Relaxed surfaces of NaCu2VO4 (C2/c)

Miller indices refer to the conventional cell with roughly a = 9.4 Å, b = 5.0 Å, c = 10.0 Å, beta = 119.0°. A slab's termination, or an adsorbate's site, needn't be the most stable one. Unless it was free, the lattice is the bulk crystal's, which may come from another functional.

A (31-2) slab (16 Cu, 8 Na, 32 O and 8 V atoms), relaxed in r2SCAN with the first 32 atoms held:
64
Lattice="8.9288 0 0 2.19 8.5214 0 0 0 28.1405" pbc="T T F"
O 3.81 7.098 11.851
O 3.906 1.152 12.165
O 3.319 3.892 12.237
O 1.243 1.925 12.369
Cu 5.504 7.346 12.518
V 8.269 6.188 12.553
Na 0 0 12.701
Cu 8.941 3.28 12.661
Na 5.559 4.261 12.701
Cu 2.177 5.241 12.742
Cu 5.614 1.175 12.885
V 2.85 2.333 12.85
O 9.876 6.597 13.034
O 7.8 4.63 13.166
O 7.212 7.37 13.238
O 7.309 1.423 13.552
O 2.912 2.307 14.588
O 5.199 4.882 14.902
O 4.611 7.622 14.974
O 2.535 5.655 15.106
V 7.371 1.397 15.29
Cu 4.607 2.555 15.256
Na 1.292 3.73 15.439
Cu 10.234 7.01 15.399
Na 6.852 7.991 15.439
Cu 1.28 0.45 15.479
Cu 6.907 4.905 15.622
V 4.142 6.063 15.588
O 8.978 1.805 15.772
O 9.092 8.359 15.904
O 6.315 2.578 15.976
O 8.601 5.153 16.29
O 5.633 2.346 8.749
Cu 5.198 4.067 9.021
O 8.541 2.54 9.175
Cu 0.68 1.107 9.419
O 4.257 8.469 9.449
O 4.887 5.776 9.495
O 2.17 6.418 9.663
Na 9.616 4.524 9.769
Na 4.24 0.777 9.865
V 6.969 2.15 9.87
V 3.743 6.965 10.12
Cu 9.942 7.764 10.054
Cu 6.544 5.976 10.249
O 6.633 0.566 10.554
O 8.261 6.131 10.788
O 6.764 3.214 11.118
O 3.457 0.516 17.023
O 4.15 6.12 17.352
O 3.589 3.164 17.587
Cu 5.867 6.275 17.892
V 8.668 5.286 18.021
Cu 2.469 4.487 18.087
V 3.252 1.58 18.271
Na 5.981 2.953 18.276
Na 2.795 7.728 18.371
O 10.241 5.833 18.477
O 7.524 6.475 18.646
Cu 9.541 2.623 18.721
O 8.154 3.782 18.692
O 1.68 1.19 18.966
Cu 7.213 8.185 19.12
O 4.588 1.384 19.391

A (10-1) slab (24 Cu, 12 Na, 48 O and 12 V atoms), relaxed in r2SCAN with the first 36 atoms held:
96
Lattice="9.6075 0 0 0 9.7442 0 0 0 28.1689" pbc="T T F"
Na 2.402 0.102 11.86
Na 7.206 0.102 11.86
Na 0 4.974 11.86
Na 4.804 4.974 11.86
O 1.248 1.898 12.763
O 6.052 1.898 12.763
O 1.154 6.77 12.763
O 5.958 6.77 12.763
Cu 2.276 3.36 13.19
Cu 7.08 3.36 13.19
Cu 0.126 8.232 13.19
Cu 4.929 8.232 13.19
O 4.041 0.086 13.494
O 8.845 0.086 13.494
O 3.164 4.958 13.494
O 7.968 4.958 13.494
V 0.261 1.345 14.084
V 5.065 1.345 14.084
V 2.14 6.217 14.084
V 6.944 6.217 14.084
O 4.041 2.604 14.675
O 8.845 2.604 14.675
O 3.164 7.476 14.675
O 7.968 7.476 14.675
Cu 0.126 4.203 14.979
Cu 4.929 4.203 14.979
Cu 2.276 9.075 14.979
Cu 7.08 9.075 14.979
O 1.248 0.793 15.406
O 6.052 0.793 15.406
O 1.154 5.665 15.406
O 5.958 5.665 15.406
Na 2.402 2.589 16.309
Na 7.206 2.589 16.309
Na 0 7.461 16.309
Na 4.804 7.461 16.309
Na 9.521 2.447 7.589
Na 7.294 7.305 7.595
O 3.631 4.349 8.267
O 8.469 4.316 8.319
O 3.585 9.227 8.258
O 8.338 9.178 8.328
Cu 2.699 0.981 8.714
Cu 4.514 5.85 8.722
Cu 7.34 0.875 8.868
O 1.672 2.479 8.892
Cu 9.476 5.748 8.868
O 5.536 7.352 8.896
O 6.475 2.481 9.082
O 0.735 7.353 9.087
V 2.681 3.75 9.543
V 4.526 8.625 9.54
V 7.465 3.752 9.65
V 9.348 8.621 9.656
O 5.596 0.104 10.172
O 1.608 4.974 10.169
O 0.738 0.138 10.267
O 6.467 5.01 10.267
Cu 4.685 1.724 10.391
Cu 2.519 6.597 10.379
Cu 9.474 1.721 10.588
Cu 7.336 6.594 10.602
O 3.522 8.072 10.848
O 3.676 3.196 10.859
O 8.472 3.204 10.962
O 8.35 8.071 10.974
O 3.583 4.409 17.138
O 8.428 9.281 17.138
O 8.308 4.262 17.419
O 3.699 9.138 17.41
Cu 9.481 1 17.5
Cu 2.529 5.872 17.5
Cu 4.658 0.907 17.809
Cu 7.35 5.777 17.814
O 6.461 7.4 17.949
O 0.789 2.546 17.97
O 5.55 2.528 17.952
O 1.613 7.418 17.97
V 4.543 3.835 18.489
V 7.466 8.708 18.488
V 9.335 3.717 18.703
V 2.675 8.592 18.697
O 6.36 0.16 19.016
O 5.648 5.033 19.018
Cu 7.242 1.749 19.286
Cu 4.764 6.62 19.288
O 1.805 0.172 19.406
Cu 2.714 1.778 19.433
O 0.595 5.043 19.412
Cu 9.295 6.65 19.435
O 3.477 3.409 19.795
O 8.532 8.282 19.794
O 8.491 2.887 19.96
O 3.521 7.767 19.954
Na 9.5 0.547 20.479
Na 2.509 5.419 20.479
